Relaxed point defects in Na2Ga7Ge (P-4m2)

Each is one defect in a periodic cell, named by the atoms that it adds and removes. Nearby atoms may have rearranged, and its site needn't be the most stable one. Unless it was free, the lattice is the bulk crystal's, which may come from another functional.

One Ga vacancy (Ga34Ge5Na10), relaxed in r2SCAN:
49
Lattice="-4.2637 -8.5275 0 -8.5275 4.2637 0 0 8.5275 -10.9835" pbc="T T T"
Ga -6.389 2.137 -10.973
Ga -8.524 4.269 -10.982
Ga -6.391 6.378 -10.981
Ga -2.134 6.405 -10.97
Ga -6.397 10.649 -10.979
Ga -6.398 0.009 -9.484
Ga -10.663 4.271 -9.47
Ga -6.401 4.258 -9.465
Ga -2.157 4.251 -9.47
Ga -6.401 8.507 -9.494
Na -8.533 2.107 -8.283
Na -4.263 6.416 -8.283
Na -8.534 10.657 -8.301
Na -4.256 2.141 -8.245
Na -8.541 6.385 -8.245
Ga -6.36 0.046 -7.012
Ga -10.646 4.186 -6.991
Ga -6.394 4.26 -6.989
Ga -2.15 4.337 -6.992
Ga -6.426 8.487 -7.02
Ga -6.374 -2.074 -5.499
Ge -8.528 -0.002 -5.486
Ge -4.19 0.05 -5.499
Ga -10.68 2.072 -5.497
Ga -6.448 2.154 -5.48
Ge -4.21 4.189 -5.48
Ge -0.073 4.207 -5.506
Ge -8.582 4.333 -5.48
Ga -6.339 6.374 -5.494
Ga -8.49 -2.169 -3.97
Ga -4.264 -2.136 -3.993
Ga -4.331 2.119 -3.991
Ga -8.569 2.168 -3.963
Ga -8.446 6.41 -3.997
Na -6.382 -4.271 -2.743
Na -10.634 -0.001 -2.698
Na -6.415 0.003 -2.699
Na -2.14 0.014 -2.74
Na -6.391 4.265 -2.682
Ga -4.27 -6.383 -1.522
Ga -8.507 -2.133 -1.499
Ga -4.256 -2.134 -1.509
Ga -8.536 2.148 -1.487
Ga -4.246 2.137 -1.516
Ga -4.267 -8.51 -0.001
Ga -4.281 -4.258 -0.005
Ga -10.647 -2.134 -0.016
Ga -8.537 0.002 -0.001
Ga -4.263 0.001 -0.012
